Relaxed structures: Fm-3m Al(110) on I41/amd NbBO4(100)

6 cells of Al(110) on 2 of NbBO4(100), with [1-10] along [001]; the film is strained by +4.2% and −2.5% in the plane and −0.7% along its normal. The learned potential PET-MAD placed the film on the substrate, for up to three pairs of terminations. DFT then relaxed up to 6 Å on each side of the interface, with the rest of the substrate held and the rest of the film rigid, and the same atoms of each slab alone.

The interface (Al54B24Nb24O96), relaxed in r2SCAN+rVV10:
198
Lattice="5.4821 0 0 0 12.4323 0 0 0 44.8" pbc="T T F"
O 5.195 0 7.12
O 4.399 3.107 7.121
O 5.195 6.216 7.12
O 4.399 9.323 7.121
O 3.123 1.085 8.07
O 0.99 2.02 8.07
B 5.462 3.105 8.089
O 0.988 4.192 8.068
O 3.123 5.128 8.068
B 4.133 6.214 8.09
O 3.123 7.301 8.07
O 0.99 8.236 8.07
B 5.462 9.321 8.089
O 0.988 10.409 8.068
O 3.123 11.344 8.068
B 4.133 12.43 8.09
Nb 2.829 3.107 8.243
Nb 1.283 6.213 8.243
Nb 2.829 9.323 8.243
Nb 1.283 12.429 8.243
O 4.579 3.106 9.348
O 5.015 6.214 9.346
O 4.579 9.322 9.348
O 5.015 12.43 9.346
O 2.346 3.109 10.203
O 1.768 6.215 10.203
O 2.346 9.325 10.203
O 1.768 12.431 10.203
B 2.736 -0.001 11.325
Nb 5.471 0 11.321
O 3.688 1.111 11.329
O 0.425 1.996 11.33
B 1.376 3.107 11.325
Nb 4.123 3.108 11.321
O 0.425 4.22 11.33
O 3.688 5.104 11.33
B 2.736 6.215 11.325
Nb 5.471 6.216 11.321
O 3.688 7.328 11.329
O 0.425 8.212 11.33
B 1.376 9.323 11.325
Nb 4.123 9.324 11.321
O 0.425 10.436 11.33
O 3.688 11.32 11.33
O 1.783 0 12.432
O 2.329 3.108 12.432
O 1.783 6.216 12.432
O 2.329 9.324 12.432
O 5.07 0 13.318
O 4.524 3.108 13.318
O 5.07 6.216 13.318
O 4.524 9.324 13.318
Nb 1.371 0 14.429
B 4.112 0 14.429
O 3.153 1.111 14.429
O 0.958 1.997 14.429
B 0 3.108 14.429
Nb 2.741 3.108 14.429
O 0.958 4.219 14.429
O 3.153 5.105 14.429
Nb 1.371 6.216 14.429
B 4.112 6.216 14.429
O 3.153 7.327 14.429
O 0.958 8.213 14.429
B 0 9.324 14.429
Nb 2.741 9.324 14.429
O 0.958 10.435 14.429
O 3.153 11.321 14.429
O 5.07 0 15.54
O 4.524 3.108 15.54
O 5.07 6.216 15.54
O 4.524 9.324 15.54
O 1.783 0 16.426
O 2.329 3.108 16.426
O 1.783 6.216 16.426
O 2.329 9.324 16.426
Nb 0 0 17.537
B 2.741 0 17.537
O 3.7 1.111 17.537
O 0.412 1.997 17.537
B 1.371 3.108 17.537
Nb 4.112 3.108 17.537
O 0.412 4.219 17.537
O 3.7 5.105 17.537
Nb 0 6.216 17.537
B 2.741 6.216 17.537
O 3.7 7.327 17.537
O 0.412 8.213 17.537
B 1.371 9.324 17.537
Nb 4.112 9.324 17.537
O 0.412 10.435 17.537
O 3.7 11.321 17.537
O 1.783 0 18.648
O 2.329 3.108 18.648
O 1.783 6.216 18.648
O 2.329 9.324 18.648
O 5.07 0 19.534
O 4.524 3.108 19.534
O 5.07 6.216 19.534
O 4.524 9.324 19.534
B 4.112 0.004 20.647
O 3.147 1.106 20.635
O 0.954 1.996 20.632
B 0.003 3.106 20.633
Nb 2.735 3.102 20.637
Nb 1.377 6.223 20.638
B 4.109 6.218 20.634
O 3.158 7.329 20.632
O 0.965 8.219 20.635
B 5.482 9.321 20.647
O 0.955 4.219 20.653
O 3.157 5.106 20.654
Nb 2.742 9.326 20.655
O 0.954 10.437 20.659
O 3.158 11.32 20.659
Nb 1.37 12.43 20.655
O 4.518 3.083 21.742
O 5.076 6.242 21.743
O 5.059 0.021 21.768
O 4.535 9.304 21.768
O 2.304 3.037 22.64
O 1.808 6.289 22.641
O 1.812 0.002 22.681
O 2.301 9.323 22.681
O 0.398 4.218 23.64
O 3.714 5.108 23.64
Nb 4.083 3.116 23.701
Nb 0.03 6.21 23.704
Nb 0.041 0.001 23.773
B 2.762 0.012 23.803
O 3.708 1.133 23.83
B 1.36 3.131 23.758
B 2.753 6.195 23.759
O 0.405 8.194 23.832
B 1.351 9.315 23.804
Nb 4.071 9.325 23.774
O 0.395 2.027 23.887
O 3.717 7.299 23.889
O 0.398 10.431 23.856
O 3.714 11.328 23.857
O 1.837 0.035 24.925
O 2.283 3.284 24.888
O 1.831 6.042 24.89
O 2.275 9.294 24.925
Al 2.058 4.663 26.098
Al 2.03 0.457 26.635
Al 4.798 4.676 26.624
Al 2.084 8.89 26.639
Al 4.766 0.465 26.659
Al 4.831 8.882 26.66
Al 0.707 2.594 27.864
Al 3.427 2.571 27.88
Al 0.69 6.779 27.882
Al 3.409 6.756 27.867
Al 0.692 10.883 28.008
Al 3.424 10.898 28.007
Al 2.058 4.675 29.201
Al 4.799 4.675 29.322
Al 2.055 0.544 29.381
Al 4.797 0.561 29.369
Al 2.061 8.806 29.383
Al 4.801 8.789 29.37
Al 0.694 2.627 30.668
Al 3.428 2.629 30.679
Al 0.689 6.722 30.68
Al 3.422 6.723 30.669
Al 0.689 10.892 30.722
Al 3.428 10.891 30.721
Al 2.058 0.531 32.085
Al 4.8 0.531 32.085
Al 2.058 4.675 32.085
Al 4.8 4.675 32.085
Al 2.058 8.819 32.085
Al 4.8 8.819 32.085
Al 0.687 2.602 33.52
Al 3.428 2.602 33.52
Al 0.687 6.746 33.52
Al 3.428 6.746 33.52
Al 0.687 10.89 33.52
Al 3.428 10.89 33.52
Al 2.058 0.531 34.867
Al 4.799 0.531 34.867
Al 2.058 4.675 34.867
Al 4.799 4.675 34.867
Al 2.058 8.819 34.867
Al 4.799 8.819 34.867
Al 0.683 2.603 36.337
Al 3.424 2.603 36.337
Al 0.683 6.747 36.337
Al 3.424 6.747 36.337
Al 0.683 10.891 36.337
Al 3.424 10.891 36.337
Al 2.052 0.529 37.624
Al 4.793 0.529 37.624
Al 2.052 4.673 37.624
Al 4.793 4.673 37.624
Al 2.052 8.817 37.624
Al 4.793 8.817 37.624

The strained slab of Fm-3m Al(110) alone (Al54), relaxed in r2SCAN+rVV10:
54
Lattice="5.4821 0 0 0 12.4323 0 0 0 25.6" pbc="T T F"
Al 2.059 0.533 7.268
Al 4.8 0.533 7.268
Al 2.059 4.677 7.268
Al 4.8 4.677 7.268
Al 2.059 8.821 7.268
Al 4.801 8.821 7.268
Al 0.69 2.606 8.588
Al 3.431 2.606 8.588
Al 0.69 6.75 8.588
Al 3.431 6.75 8.588
Al 0.69 10.894 8.588
Al 3.431 10.894 8.588
Al 2.06 0.534 10.012
Al 4.801 0.534 10.012
Al 2.061 4.678 10.012
Al 4.802 4.678 10.012
Al 2.061 8.822 10.012
Al 4.802 8.822 10.012
Al 0.691 2.606 11.368
Al 3.432 2.606 11.368
Al 0.691 6.75 11.368
Al 3.432 6.75 11.368
Al 0.691 10.894 11.368
Al 3.432 10.894 11.368
Al 2.062 0.534 12.792
Al 4.803 0.534 12.792
Al 2.062 4.678 12.792
Al 4.803 4.678 12.792
Al 2.062 8.823 12.792
Al 4.803 8.823 12.792
Al 0.691 2.605 14.227
Al 3.432 2.605 14.227
Al 0.691 6.749 14.227
Al 3.432 6.749 14.227
Al 0.691 10.893 14.227
Al 3.432 10.893 14.227
Al 2.062 0.534 15.574
Al 4.803 0.534 15.574
Al 2.062 4.678 15.574
Al 4.803 4.678 15.574
Al 2.062 8.822 15.574
Al 4.803 8.822 15.574
Al 0.687 2.606 17.044
Al 3.428 2.606 17.044
Al 0.687 6.75 17.044
Al 3.428 6.75 17.044
Al 0.687 10.894 17.044
Al 3.428 10.894 17.044
Al 2.056 0.532 18.331
Al 4.797 0.532 18.331
Al 2.056 4.676 18.331
Al 4.797 4.676 18.331
Al 2.056 8.82 18.331
Al 4.797 8.82 18.331
